Relaxed surfaces of NaBa5Sn4Sc4Rb (I4mm)

Miller indices refer to the conventional cell with roughly a = 4.9 Å, c = 50.9 Å. A slab's termination, or an adsorbate's site, needn't be the most stable one. Unless it was free, the lattice is the bulk crystal's, which may come from another functional.

A (001) slab (10 Ba, 2 Na, 2 Rb, 8 Sc and 8 Sn atoms, net moment 0.6 μB), relaxed in r2SCAN+rVV10 with the first 24 atoms held:
30
Lattice="4.8569 0 0 0 4.8569 0 0 0 64.1849" pbc="T T F"
Ba 0 0 13.665
Sn 2.428 2.428 14.854
Sc 2.428 0 16.597
Sc 0 2.428 16.597
Sn 0 0 18.319
Ba 2.428 2.428 19.663
Na 0 0 22.095
Ba 2.428 2.428 24.51
Sn 0 0 25.839
Sc 2.428 0 27.559
Sc 0 2.428 27.559
Sn 2.428 2.428 29.322
Ba 0 0 30.541
Rb 2.428 2.428 33.644
Ba 0 0 36.892
Ba 2.428 2.428 39.36
Sn 0 0 40.549
Sc 2.428 0 42.292
Sc 0 2.428 42.292
Sn 2.428 2.428 44.013
Ba 0 0 45.357
Na 2.428 2.428 47.789
Ba 0 0 50.205
Sn 2.428 2.428 51.533
Rb 0 0 7.745
Ba 2.428 2.428 11.209
Sc 2.428 0 53.26
Sc 0 2.428 53.26
Sn 0 0 55.05
Ba 2.428 2.428 56.249

A (112) slab (40 Ba, 8 Na, 8 Rb, 32 Sc and 32 Sn atoms), relaxed in r2SCAN+rVV10 with the first 40 atoms held:
120
Lattice="6.8687 0 0 0 51.8456 0 0 0 29.0859" pbc="T T F"
Sn 0 22.187 12.297
Sn 0 48.11 12.297
Ba 3.434 23.52 12.476
Ba 3.434 49.442 12.476
Na 0 0.007 12.798
Na 0 25.93 12.798
Ba 3.434 2.401 13.118
Ba 3.434 28.324 13.118
Sn 0 3.718 13.294
Sn 0 29.641 13.294
Sn 3.434 7.17 13.755
Sc 1.717 20.253 13.771
Sc 5.151 20.253 13.771
Sn 3.434 33.093 13.755
Sc 1.717 46.176 13.771
Sc 5.151 46.176 13.771
Ba 0 8.378 13.917
Ba 0 34.301 13.917
Rb 3.434 11.455 14.328
Rb 3.434 37.378 14.328
Ba 0 14.674 14.758
Ba 0 40.597 14.758
Ba 3.434 17.12 15.085
Ba 3.434 43.043 15.085
Sc 1.717 5.195 15.224
Sc 5.151 5.195 15.224
Sn 0 18.298 15.243
Sc 1.717 31.118 15.224
Sc 5.151 31.118 15.224
Sn 0 44.221 15.243
Sn 3.434 21.732 15.702
Sn 3.434 47.655 15.702
Ba 0 23.065 15.88
Ba 0 48.987 15.88
Na 3.434 25.475 16.202
Na 3.434 51.398 16.202
Ba 0 1.946 16.522
Ba 0 27.869 16.522
Sn 3.434 3.263 16.698
Sn 3.434 29.186 16.698
Ba 0 16.335 7.525
Ba 3.434 19.53 7.467
Ba 0 42.258 7.525
Ba 3.434 45.453 7.467
Sn 0 19.527 8.411
Sn 0 45.45 8.411
Sc 1.705 6.031 8.736
Sc 5.164 6.031 8.736
Ba 0 23.382 8.725
Sc 1.705 31.954 8.736
Sc 5.164 31.954 8.736
Ba 0 49.305 8.725
Sn 3.434 22.672 9.037
Sn 3.434 48.595 9.037
Na 3.434 0.108 9.388
Na 3.434 26.031 9.388
Ba 0 2.762 9.845
Ba 0 28.684 9.845
Sn 3.434 3.946 9.869
Sn 3.434 29.869 9.869
Sn 0 7.798 10.369
Rb 0 11.949 10.385
Sc 1.735 20.732 10.444
Sc 5.133 20.732 10.444
Sn 0 33.721 10.369
Rb 0 37.872 10.385
Sc 1.735 46.654 10.444
Sc 5.133 46.654 10.444
Ba 3.434 8.867 10.601
Ba 3.434 34.79 10.601
Ba 3.434 15.303 10.885
Ba 3.434 41.226 10.885
Ba 0 17.598 11.63
Ba 0 43.521 11.63
Sc 1.717 5.655 11.774
Sc 5.152 5.655 11.774
Sn 3.434 18.729 11.825
Sc 1.717 31.578 11.774
Sc 5.152 31.578 11.774
Sn 3.434 44.652 11.825
Sn 0 6.678 17.163
Sc 1.727 19.8 17.25
Sc 5.142 19.8 17.25
Sn 0 32.601 17.163
Sc 1.727 45.723 17.25
Sc 5.142 45.723 17.25
Ba 3.434 7.853 17.43
Ba 3.434 33.776 17.43
Rb 0 10.715 18.192
Ba 3.434 14.116 18.165
Rb 0 36.638 18.192
Ba 3.434 40.039 18.165
Ba 0 16.628 18.482
Ba 0 42.551 18.482
Sc 1.71 4.72 18.583
Sc 5.158 4.72 18.583
Sc 1.71 30.643 18.583
Sc 5.158 30.643 18.583
Sn 3.434 17.665 18.684
Sn 3.434 43.588 18.684
Sn 0 21.54 19.121
Ba 3.434 22.725 19.132
Sn 0 47.463 19.121
Ba 3.434 48.648 19.132
Na 0 25.338 19.599
Na 0 51.261 19.599
Sn 0 2.734 19.954
Sn 0 28.656 19.954
Ba 3.434 2.057 20.282
Sc 1.734 19.478 20.289
Sc 5.135 19.478 20.289
Ba 3.434 27.98 20.282
Sc 1.734 45.401 20.289
Sc 5.135 45.401 20.289
Sn 3.434 5.957 20.587
Sn 3.434 31.88 20.587
Ba 0 5.793 21.562
Ba 0 31.716 21.562
Rb 3.434 9.462 21.669
Rb 3.434 35.385 21.669

A (101) slab (30 Ba, 6 Na, 6 Rb, 24 Sc and 24 Sn atoms), relaxed in r2SCAN+rVV10 with the first 30 atoms held:
90
Lattice="4.8569 0 0 0 51.6176 0 0 0 29.8682" pbc="T T F"
Ba 2.428 16.967 12.785
Ba 0 42.776 12.785
Sc 0 19.886 13.061
Sc 2.428 45.695 13.061
Sn 2.428 21.6 13.223
Sn 0 47.409 13.223
Na 2.428 25.359 13.578
Na 0 51.168 13.578
Sn 0 3.278 13.931
Sn 2.428 29.086 13.931
Sc 2.428 4.99 14.093
Sc 0 30.799 14.093
Ba 0 7.958 14.373
Ba 2.428 33.767 14.373
Ba 0 14.282 14.971
Ba 2.428 40.091 14.971
Sn 0 17.922 15.315
Sn 2.428 43.731 15.315
Sc 2.428 19.657 15.479
Sc 0 45.466 15.479
Ba 0 22.71 15.767
Ba 2.428 48.518 15.767
Ba 2.428 1.726 16.223
Ba 0 27.535 16.223
Sc 0 4.761 16.51
Sc 2.428 30.57 16.51
Sn 2.428 6.516 16.676
Sn 0 32.325 16.676
Rb 2.428 10.82 17.083
Rb 0 36.629 17.083
Ba 2.428 18.154 7.59
Ba 0 43.963 7.59
Sc 0 20.866 8.323
Sc 2.428 46.675 8.323
Na 0 0.064 8.399
Na 2.428 25.873 8.399
Sn 2.428 22.373 8.583
Sn 0 48.182 8.583
Sn 0 3.514 9.227
Ba 0 7.867 9.234
Sn 2.428 29.323 9.227
Ba 2.428 33.676 9.234
Sc 2.428 5.038 9.308
Sc 0 30.847 9.308
Ba 0 15.048 9.835
Ba 2.428 40.856 9.835
Sn 0 18.577 10.315
Sn 2.428 44.386 10.315
Sc 2.428 20.266 10.633
Sc 0 46.074 10.633
Ba 0 23.305 11.077
Ba 2.428 49.113 11.077
Ba 2.428 2.071 11.475
Ba 0 27.88 11.475
Sc 0 5.132 11.683
Sn 2.428 6.897 11.723
Sc 2.428 30.941 11.683
Sn 0 32.705 11.723
Rb 2.428 11.225 11.939
Rb 0 37.034 11.939
Ba 2.428 16.47 17.68
Ba 0 42.279 17.68
Sc 0 19.417 17.881
Sc 2.428 45.226 17.881
Sn 2.428 21.099 18.098
Sn 0 46.908 18.098
Na 2.428 24.883 18.542
Na 0 50.691 18.542
Sn 0 2.817 18.801
Sn 2.428 28.626 18.801
Sc 2.428 4.51 18.86
Sc 0 30.319 18.86
Ba 0 7.461 19.255
Ba 2.428 33.27 19.255
Sn 0 17.544 20.157
Sn 2.428 43.352 20.157
Sc 2.428 19.081 20.299
Sc 0 44.89 20.299
Ba 0 14.077 20.433
Ba 2.428 39.886 20.433
Ba 0 22.028 20.616
Ba 2.428 47.836 20.616
Ba 2.428 1.45 21.106
Ba 0 27.259 21.106
Sc 0 4.377 21.335
Sc 2.428 30.186 21.335
Sn 2.428 5.881 21.434
Sn 0 31.69 21.434
Rb 2.428 9.325 22.764
Rb 0 35.134 22.764

A (105) slab (30 Ba, 6 Na, 6 Rb, 24 Sc and 24 Sn atoms), relaxed in r2SCAN+rVV10 with the first 36 atoms held:
90
Lattice="4.8569 0 0 0 56.8377 0 0 0 29.4407" pbc="T T F"
Ba 2.428 18.729 12.341
Ba 0 47.148 12.341
Sn 2.428 7.578 12.444
Sn 0 35.997 12.444
Ba 0 25.189 12.708
Ba 2.428 53.608 12.708
Sn 0 3.392 13.151
Sn 2.428 31.81 13.151
Ba 0 15.461 13.483
Ba 2.428 43.879 13.483
Sc 0 21.38 13.594
Sc 2.428 49.799 13.594
Sc 2.428 4.946 13.886
Sc 0 33.365 13.886
Rb 2.428 11.486 14.291
Sn 2.428 22.936 14.33
Rb 0 39.905 14.291
Sn 0 51.355 14.33
Ba 2.428 1.153 14.779
Ba 0 29.572 14.779
Sn 0 18.766 15.045
Sn 2.428 47.185 15.045
Ba 0 7.643 15.16
Ba 2.428 36.061 15.16
Sc 2.428 20.342 15.79
Sc 0 48.761 15.79
Na 2.428 26.35 15.943
Na 0 54.769 15.943
Sc 0 3.909 16.082
Sc 2.428 32.328 16.082
Ba 2.428 16.654 16.732
Ba 0 45.072 16.732
Sn 2.428 5.503 16.835
Sn 0 33.922 16.835
Ba 0 23.114 17.099
Ba 2.428 51.533 17.099
Ba 2.428 21.45 7.802
Ba 0 49.869 7.802
Sn 0 5.657 8.923
Ba 0 17.906 8.944
Sn 2.428 34.076 8.923
Ba 2.428 46.325 8.944
Sc 0 23.731 9.325
Sc 2.428 52.15 9.325
Sc 2.428 6.957 9.483
Sc 0 35.375 9.483
Rb 2.428 13.742 9.68
Rb 0 42.161 9.68
Sn 2.428 25.01 10.026
Sn 0 53.429 10.026
Ba 2.428 3.341 10.342
Ba 0 31.76 10.342
Ba 0 9.521 10.623
Sn 0 21.003 10.573
Ba 2.428 37.94 10.623
Sn 2.428 49.422 10.573
Na 2.428 28.04 11.142
Na 0 56.459 11.142
Sc 2.428 22.448 11.434
Sc 0 50.867 11.434
Sc 0 5.996 11.785
Sc 2.428 34.414 11.785
Sn 0 1.245 17.499
Sn 2.428 29.664 17.499
Sc 0 19.349 17.941
Sc 2.428 47.768 17.941
Sc 2.428 2.807 18.148
Sc 0 31.225 18.148
Ba 0 13.547 18.468
Ba 2.428 41.966 18.468
Rb 2.428 9.306 18.84
Sn 2.428 20.874 18.768
Rb 0 37.725 18.84
Sn 0 49.292 18.768
Ba 0 27.577 19.198
Ba 2.428 55.996 19.198
Sn 0 16.827 19.474
Sn 2.428 45.246 19.474
Ba 0 5.316 19.678
Ba 2.428 33.735 19.678
Sc 2.428 18.175 20.064
Sc 0 46.593 20.064
Na 2.428 24.085 20.214
Na 0 52.504 20.214
Sc 0 1.73 20.454
Sc 2.428 30.149 20.454
Sn 2.428 3.042 21.029
Sn 0 31.461 21.029
Ba 0 20.646 21.378
Ba 2.428 49.065 21.378

A (105) slab (50 Ba, 10 Na, 10 Rb, 40 Sc and 40 Sn atoms), relaxed in r2SCAN+rVV10 with the first 36 atoms held:
150
Lattice="4.8569 0 0 0 56.8377 0 0 0 38.2232" pbc="T T F"
Ba 2.428 16.654 16.732
Ba 0 45.072 16.732
Sn 2.428 5.503 16.835
Sn 0 33.922 16.835
Ba 0 23.114 17.099
Ba 2.428 51.533 17.099
Sn 0 1.316 17.542
Sn 2.428 29.735 17.542
Ba 0 13.385 17.874
Ba 2.428 41.804 17.874
Sc 0 19.305 17.985
Sc 2.428 47.723 17.985
Sc 2.428 2.871 18.277
Sc 0 31.29 18.277
Rb 2.428 9.411 18.682
Sn 2.428 20.861 18.721
Rb 0 37.83 18.682
Sn 0 49.28 18.721
Ba 0 27.497 19.171
Ba 2.428 55.915 19.171
Sn 0 16.691 19.436
Sn 2.428 45.11 19.436
Ba 0 5.567 19.551
Ba 2.428 33.986 19.551
Sc 2.428 18.267 20.181
Sc 0 46.686 20.181
Na 2.428 24.275 20.334
Na 0 52.694 20.334
Sc 0 1.834 20.473
Sc 2.428 30.253 20.473
Ba 2.428 14.579 21.124
Ba 0 42.997 21.124
Sn 2.428 3.428 21.226
Sn 0 31.847 21.226
Ba 0 21.039 21.491
Ba 2.428 49.458 21.491
Ba 2.428 21.848 7.85
Ba 0 50.267 7.85
Ba 0 18.171 8.832
Ba 2.428 46.59 8.832
Sn 0 5.684 8.996
Sn 2.428 34.102 8.996
Rb 2.428 13.846 9.495
Sc 0 24.086 9.509
Rb 0 42.265 9.495
Sc 2.428 52.505 9.509
Sc 2.428 6.957 9.585
Sc 0 35.375 9.585
Ba 2.428 3.348 10.295
Sn 2.428 25.34 10.284
Ba 0 31.767 10.295
Sn 0 53.759 10.284
Sn 0 21.261 10.546
Sn 2.428 49.68 10.546
Ba 0 9.508 10.658
Ba 2.428 37.927 10.658
Sc 2.428 22.685 11.489
Na 2.428 28.286 11.54
Sc 0 51.104 11.489
Na 0 56.705 11.54
Sc 0 5.957 11.885
Sc 2.428 34.376 11.885
Ba 2.428 18.954 12.195
Ba 0 47.373 12.195
Sn 2.428 7.613 12.522
Sn 0 36.032 12.522
Ba 0 25.308 13.015
Ba 2.428 53.727 13.015
Sn 0 3.229 13.085
Sn 2.428 31.648 13.085
Ba 0 15.645 13.245
Ba 2.428 44.063 13.245
Sc 0 21.452 13.571
Sc 2.428 49.871 13.571
Sc 2.428 4.879 13.898
Sc 0 33.297 13.898
Rb 2.428 11.562 14.127
Rb 0 39.98 14.127
Sn 2.428 22.935 14.42
Sn 0 51.353 14.42
Ba 2.428 1.105 14.815
Ba 0 29.524 14.815
Sn 0 18.816 15.002
Sn 2.428 47.234 15.002
Ba 0 7.681 15.226
Ba 2.428 36.1 15.226
Sc 2.428 20.332 15.801
Sc 0 48.751 15.801
Sc 0 3.899 16.014
Sc 2.428 32.318 16.014
Na 2.428 26.399 16.111
Na 0 54.817 16.111
Sn 2.428 27.666 21.901
Sn 0 56.085 21.901
Ba 0 11.24 22.292
Ba 2.428 39.659 22.292
Sc 0 17.214 22.393
Sc 2.428 45.632 22.393
Sc 2.428 0.796 22.694
Sc 0 29.215 22.694
Sn 2.428 18.798 23.101
Sn 0 47.216 23.101
Ba 0 25.372 23.429
Ba 2.428 53.791 23.429
Rb 2.428 7.451 23.501
Rb 0 35.87 23.501
Sn 0 14.558 23.761
Sn 2.428 42.977 23.761
Ba 0 3.464 23.981
Ba 2.428 31.883 23.981
Sc 2.428 16.201 24.556
Sc 0 44.62 24.556
Na 2.428 22.252 24.69
Na 0 50.671 24.69
Sc 2.428 28.165 24.823
Sc 0 56.584 24.823
Ba 2.428 12.442 25.491
Ba 0 40.861 25.491
Sn 2.428 1.341 25.657
Sn 0 29.76 25.657
Ba 0 19.038 25.829
Ba 2.428 47.457 25.829
Sn 2.428 25.468 26.182
Sn 0 53.887 26.182
Sc 0 15.242 26.648
Sc 2.428 43.661 26.648
Sc 0 27.018 26.846
Sc 2.428 55.437 26.846
Ba 0 9.419 27.452
Sn 2.428 16.783 27.514
Ba 2.428 37.837 27.452
Sn 0 45.202 27.514
Rb 2.428 5.089 27.704
Rb 0 33.508 27.704
Ba 0 23.368 27.881
Ba 2.428 51.787 27.881
Sn 0 12.731 28.22
Sn 2.428 41.15 28.22
Ba 0 1.078 28.47
Ba 2.428 29.496 28.47
Sc 2.428 14.077 28.777
Sc 0 42.496 28.777
Na 2.428 19.93 28.972
Na 0 48.349 28.972
Sc 2.428 25.889 29.15
Sc 0 54.308 29.15
Sn 0 27.176 29.74
Sn 2.428 55.595 29.74
Ba 0 16.521 30.111
Ba 2.428 44.939 30.111

A (103) slab (30 Ba, 6 Na, 6 Rb, 24 Sc and 24 Sn atoms), relaxed in r2SCAN+rVV10 with the first 34 atoms held:
90
Lattice="4.8569 0 0 0 53.4143 0 0 0 29.8487" pbc="T T F"
Ba 0 8.132 12.553
Ba 2.428 17.279 12.623
Ba 2.428 34.84 12.553
Ba 0 43.987 12.623
Ba 2.428 1.668 13.245
Ba 0 28.376 13.245
Sc 0 20.1 13.422
Sc 2.428 46.807 13.422
Sn 2.428 21.757 13.892
Sn 0 48.464 13.892
Sc 0 4.601 14.076
Sc 2.428 31.308 14.076
Ba 0 14.243 14.286
Ba 2.428 40.95 14.286
Sn 2.428 6.297 14.557
Sn 0 33.004 14.557
Na 2.428 25.389 14.922
Na 0 52.096 14.922
Sn 0 17.761 15.283
Sn 2.428 44.468 15.283
Rb 2.428 10.456 15.736
Rb 0 37.163 15.736
Sc 2.428 19.438 15.759
Sc 0 46.145 15.759
Sn 0 2.284 15.943
Sn 2.428 28.991 15.943
Sc 2.428 3.939 16.413
Sc 0 30.646 16.413
Ba 0 22.387 16.595
Ba 2.428 49.094 16.595
Ba 0 6.807 17.226
Ba 2.428 33.515 17.226
Ba 2.428 15.954 17.295
Ba 0 42.662 17.295
Ba 2.428 19.163 7.746
Ba 0 45.871 7.746
Ba 2.428 3.315 8.646
Ba 0 30.022 8.646
Sc 0 21.695 8.883
Sc 2.428 48.402 8.883
Sn 2.428 23.079 9.353
Sn 0 49.786 9.353
Sc 0 6.086 9.462
Ba 0 15.787 9.511
Na 2.428 26.242 9.505
Sc 2.428 32.793 9.462
Ba 2.428 42.494 9.511
Na 0 52.949 9.505
Sn 2.428 7.499 9.924
Sn 0 34.206 9.924
Rb 2.428 11.257 10.093
Rb 0 37.964 10.093
Sn 0 19.182 10.517
Sn 2.428 45.889 10.517
Sc 2.428 20.78 11.133
Sc 0 47.487 11.133
Sn 0 3.693 11.235
Sn 2.428 30.4 11.235
Sc 2.428 5.271 11.808
Sc 0 31.978 11.808
Ba 0 23.768 11.988
Ba 2.428 50.476 11.988
Ba 2.428 0.292 17.829
Ba 0 26.999 17.829
Sc 0 18.767 18.057
Sc 2.428 45.474 18.057
Sn 2.428 20.381 18.598
Sn 0 47.088 18.598
Sc 0 3.274 18.684
Sc 2.428 29.981 18.684
Sn 2.428 4.935 19.297
Sn 0 31.642 19.297
Ba 0 13.129 19.484
Ba 2.428 39.836 19.484
Sn 0 16.531 19.979
Sn 2.428 43.239 19.979
Na 2.428 24.491 20.053
Na 0 51.198 20.053
Sc 2.428 17.972 20.371
Sc 0 44.679 20.371
Sn 0 0.965 20.482
Sn 2.428 27.673 20.482
Rb 2.428 8.863 20.713
Rb 0 35.57 20.713
Sc 2.428 2.36 20.892
Sc 0 29.067 20.892
Ba 0 20.709 21.176
Ba 2.428 47.416 21.176
Ba 0 4.87 21.956
Ba 2.428 31.577 21.956

A (107) slab (30 Ba, 6 Na, 6 Rb, 24 Sc and 24 Sn atoms), relaxed in r2SCAN+rVV10 with the first 36 atoms held:
90
Lattice="4.8569 0 0 0 61.6171 0 0 0 27.7364" pbc="T T F"
Sc 2.428 12.602 11.657
Sc 2.428 30.249 11.685
Sc 0 43.411 11.657
Sc 0 61.058 11.685
Ba 2.428 8.72 12.001
Ba 0 39.529 12.001
Ba 2.428 26.464 12.093
Ba 0 57.273 12.093
Na 0 5.366 12.693
Na 2.428 36.174 12.693
Ba 0 23.067 12.757
Ba 2.428 53.875 12.757
Rb 2.428 19.018 12.99
Rb 0 49.826 12.99
Ba 0 15.089 13.303
Ba 2.428 45.898 13.303
Ba 2.428 1.998 13.377
Ba 0 32.806 13.377
Sc 0 11.262 13.683
Sc 0 28.909 13.71
Sc 2.428 42.071 13.683
Sc 2.428 59.718 13.71
Sn 2.428 12.733 14.655
Sn 2.428 30.345 14.66
Sn 0 43.541 14.655
Sn 0 61.154 14.66
Sn 0 8.488 14.759
Sn 0 26.116 14.774
Sn 2.428 39.297 14.759
Sn 2.428 56.924 14.774
Sc 2.428 9.923 15.708
Sc 2.428 27.57 15.736
Sc 0 40.731 15.708
Sc 0 58.378 15.736
Ba 2.428 6.04 16.051
Ba 0 36.849 16.051
Ba 2.428 29.67 8.016
Ba 0 60.479 8.016
Ba 2.428 11.662 8.126
Ba 0 42.471 8.126
Ba 0 25.962 8.624
Ba 2.428 56.77 8.624
Na 0 8.14 8.817
Na 2.428 38.948 8.817
Rb 2.428 21.808 8.872
Rb 0 52.617 8.872
Ba 0 17.601 9.238
Ba 2.428 48.409 9.238
Ba 2.428 4.589 9.454
Ba 0 35.398 9.454
Sc 0 13.901 9.876
Sc 2.428 44.71 9.876
Sc 2.428 0.823 9.953
Sc 0 31.631 9.953
Sn 2.428 15.401 10.495
Sn 0 46.21 10.495
Sn 0 2.285 10.57
Sn 2.428 33.093 10.57
Sn 0 11.066 10.657
Sn 0 28.792 10.665
Sn 2.428 41.874 10.657
Sn 2.428 59.6 10.665
Ba 2.428 23.763 16.16
Ba 0 54.572 16.16
Na 0 2.979 17.148
Na 2.428 33.787 17.148
Rb 2.428 16.221 17.175
Rb 0 47.03 17.175
Ba 0 20.382 17.311
Ba 2.428 51.19 17.311
Ba 0 12.225 17.456
Ba 0 30.015 17.462
Ba 2.428 43.034 17.456
Ba 2.428 60.823 17.462
Sc 0 8.477 17.739
Sc 2.428 39.285 17.739
Sc 0 26.202 17.799
Sc 2.428 57.01 17.799
Sn 2.428 9.766 18.628
Sn 2.428 27.511 18.647
Sn 0 40.575 18.628
Sn 0 58.319 18.647
Sn 0 5.764 18.755
Sn 2.428 36.572 18.755
Sn 0 23.464 18.851
Sn 2.428 54.273 18.851
Sc 2.428 7.044 19.653
Sc 2.428 24.801 19.688
Sc 0 37.852 19.653
Sc 0 55.61 19.688

A (114) slab (40 Ba, 8 Na, 8 Rb, 32 Sc and 32 Sn atoms), relaxed in r2SCAN+rVV10 with the first 40 atoms held:
120
Lattice="6.8687 0 0 0 53.1931 0 0 0 28.9235" pbc="T T F"
Sn 3.434 2.737 12.235
Sn 0 29.334 12.235
Ba 3.434 16.686 12.409
Ba 0 43.283 12.409
Sn 0 17.835 12.716
Sn 3.434 44.431 12.716
Sn 0 6.102 13.134
Sn 3.434 32.698 13.134
Ba 3.434 7.279 13.449
Ba 0 33.876 13.449
Sn 3.434 21.182 13.611
Sn 0 47.778 13.611
Ba 0 22.48 13.958
Ba 3.434 49.077 13.958
Sc 1.717 3.955 14.338
Sc 5.151 3.955 14.338
Rb 0 10.278 14.251
Sc 1.717 30.552 14.338
Sc 5.151 30.552 14.338
Rb 3.434 36.874 14.251
Na 3.434 24.83 14.586
Na 0 51.426 14.586
Sc 1.717 19.075 14.825
Sc 5.151 19.075 14.825
Sc 1.717 45.672 14.825
Sc 5.151 45.672 14.825
Ba 3.434 13.416 15.089
Ba 0 40.012 15.089
Ba 3.434 0.567 15.209
Ba 0 27.163 15.209
Sn 0 1.85 15.553
Sn 3.434 28.447 15.553
Ba 0 15.799 15.727
Ba 3.434 42.396 15.727
Sn 3.434 16.948 16.034
Sn 0 43.544 16.034
Sn 3.434 5.215 16.452
Sn 0 31.811 16.452
Ba 0 6.392 16.767
Ba 3.434 32.989 16.767
Na 0 0.768 8.198
Ba 3.434 3.686 8.227
Na 3.434 27.364 8.198
Ba 0 30.282 8.227
Sc 1.742 20.9 8.486
Sc 5.127 20.9 8.486
Sc 1.692 47.497 8.486
Sc 5.176 47.497 8.486
Ba 3.434 15.167 8.573
Ba 0 41.763 8.573
Sn 0 3.751 9.015
Sn 3.434 30.348 9.015
Ba 0 17.599 9.086
Ba 3.434 44.195 9.086
Ba 0 7.364 9.284
Sn 3.434 18.624 9.29
Ba 3.434 33.961 9.284
Sn 0 45.221 9.29
Sn 3.434 6.866 9.889
Sn 0 33.463 9.889
Rb 3.434 10.65 10.39
Sn 0 22.281 10.372
Rb 0 37.247 10.39
Sn 3.434 48.877 10.372
Ba 3.434 23.448 10.807
Ba 0 50.045 10.807
Na 0 25.845 10.983
Na 3.434 52.441 10.983
Sc 1.726 4.831 11.132
Sc 5.143 4.831 11.132
Sc 1.709 31.428 11.132
Sc 5.16 31.428 11.132
Sc 1.723 19.998 11.454
Sc 5.146 19.998 11.454
Sc 1.712 46.595 11.454
Sc 5.157 46.595 11.454
Ba 0 14.265 11.672
Ba 3.434 40.861 11.672
Ba 0 1.487 11.928
Ba 3.434 28.083 11.928
Sn 0 20.369 16.957
Sn 3.434 46.965 16.957
Ba 3.434 21.536 17.34
Ba 0 48.132 17.34
Sc 1.718 3.051 17.702
Sc 5.151 3.051 17.702
Sc 1.716 29.647 17.702
Sc 5.152 29.647 17.702
Na 0 23.912 17.824
Na 3.434 50.508 17.824
Rb 3.434 9.536 17.876
Rb 0 36.132 17.876
Sc 1.705 18.196 18.052
Sc 5.164 18.196 18.052
Sc 1.729 44.793 18.052
Sc 5.139 44.793 18.052
Ba 3.434 26.269 18.388
Ba 0 52.865 18.388
Ba 0 12.8 18.675
Ba 3.434 39.397 18.675
Sn 3.434 0.763 18.813
Sn 0 27.36 18.813
Sn 0 16.151 19.338
Sn 3.434 42.747 19.338
Sn 0 4.482 19.823
Sn 3.434 31.079 19.823
Ba 3.434 5.526 20.003
Ba 3.434 15.676 19.994
Ba 0 32.122 20.003
Ba 0 42.273 19.994
Sn 3.434 19.23 20.126
Sn 0 45.827 20.126
Sc 1.705 2.232 20.665
Sc 5.164 2.232 20.665
Sc 1.73 28.829 20.665
Sc 5.139 28.829 20.665
Ba 0 19.483 20.896
Ba 3.434 46.079 20.896
Rb 0 8.227 21.357
Rb 3.434 34.823 21.357

A (106) slab (30 Ba, 6 Na, 6 Rb, 24 Sc and 24 Sn atoms, net moment 0.1 μB), relaxed in r2SCAN+rVV10 with the first 51 atoms held:
90
Lattice="4.8569 0 0 0 59.0762 0 0 0 32.0727" pbc="T T F"
Sc 0 5.957 12.691
Sc 0 35.495 12.691
Sn 0 20.85 12.761
Ba 2.428 55.769 13.021
Ba 2.428 46.01 13.07
Ba 0 31.646 13.3
Sn 2.428 7.491 13.561
Sc 2.428 22.366 13.621
Rb 0 41.987 13.58
Sc 2.428 51.905 13.621
Sn 0 3.263 13.955
Na 2.428 28.346 14.221
Ba 2.428 38.089 14.162
Ba 2.428 18.618 14.287
Sn 0 53.402 14.47
Sc 2.428 4.759 14.803
Sc 2.428 34.297 14.803
Sn 2.428 49.191 14.874
Ba 0 25.033 15.133
Ba 0 15.274 15.183
Ba 2.428 0.91 15.412
Rb 2.428 11.251 15.693
Sc 0 21.169 15.734
Sn 0 35.831 15.673
Sc 0 50.707 15.734
Sn 2.428 31.603 16.067
Ba 0 7.353 16.274
Na 0 56.687 16.333
Ba 0 46.958 16.4
Sn 2.428 22.666 16.583
Sc 0 3.561 16.916
Sc 0 33.099 16.916
Sn 0 18.454 16.986
Ba 2.428 53.373 17.246
Ba 2.428 43.614 17.295
Ba 0 29.25 17.525
Sn 2.428 5.095 17.785
Sc 2.428 19.971 17.846
Rb 0 39.591 17.805
Sc 2.428 49.509 17.846
Sn 0 0.867 18.18
Na 2.428 25.951 18.445
Ba 2.428 35.693 18.387
Ba 2.428 16.222 18.512
Sn 0 51.006 18.695
Sc 2.428 2.363 19.028
Sc 2.428 31.901 19.028
Sn 2.428 46.795 19.099
Ba 0 12.878 19.408
Ba 0 22.637 19.358
Ba 2.428 57.59 19.637
Ba 0 52.398 7.843
Ba 2.428 48.747 8.7
Rb 0 44.446 9.274
Sc 2.428 54.583 9.526
Sn 0 5.841 9.832
Ba 2.428 21.569 9.997
Sn 0 55.805 10.332
Sc 2.428 7.098 10.543
Sn 2.428 51.768 10.566
Ba 0 17.947 10.827
Ba 2.428 3.416 11.128
Rb 2.428 13.807 11.278
Sc 0 53.148 11.541
Sc 0 23.728 11.698
Na 0 58.739 11.697
Ba 0 9.572 11.896
Sn 2.428 34.177 11.972
Ba 0 49.416 12.099
Sn 2.428 25.026 12.439
Sc 0 48.16 19.807
Sc 0 18.74 19.922
Sn 0 33.45 19.901
Rb 2.428 8.698 20.055
Sn 2.428 29.14 20.248
Na 0 54.052 20.434
Ba 0 4.701 20.66
Sn 2.428 20.189 20.854
Sc 0 30.669 21.002
Sc 0 1.04 21.169
Sn 0 16.043 21.158
Ba 2.428 50.554 21.318
Ba 0 26.95 21.811
Sn 2.428 2.329 21.892
Sc 2.428 17.362 21.923
Na 2.428 23.296 22.57
Ba 2.428 33.11 22.675
Sc 2.428 29.47 23.229
Ba 0 19.752 23.438
Sn 0 30.753 23.891
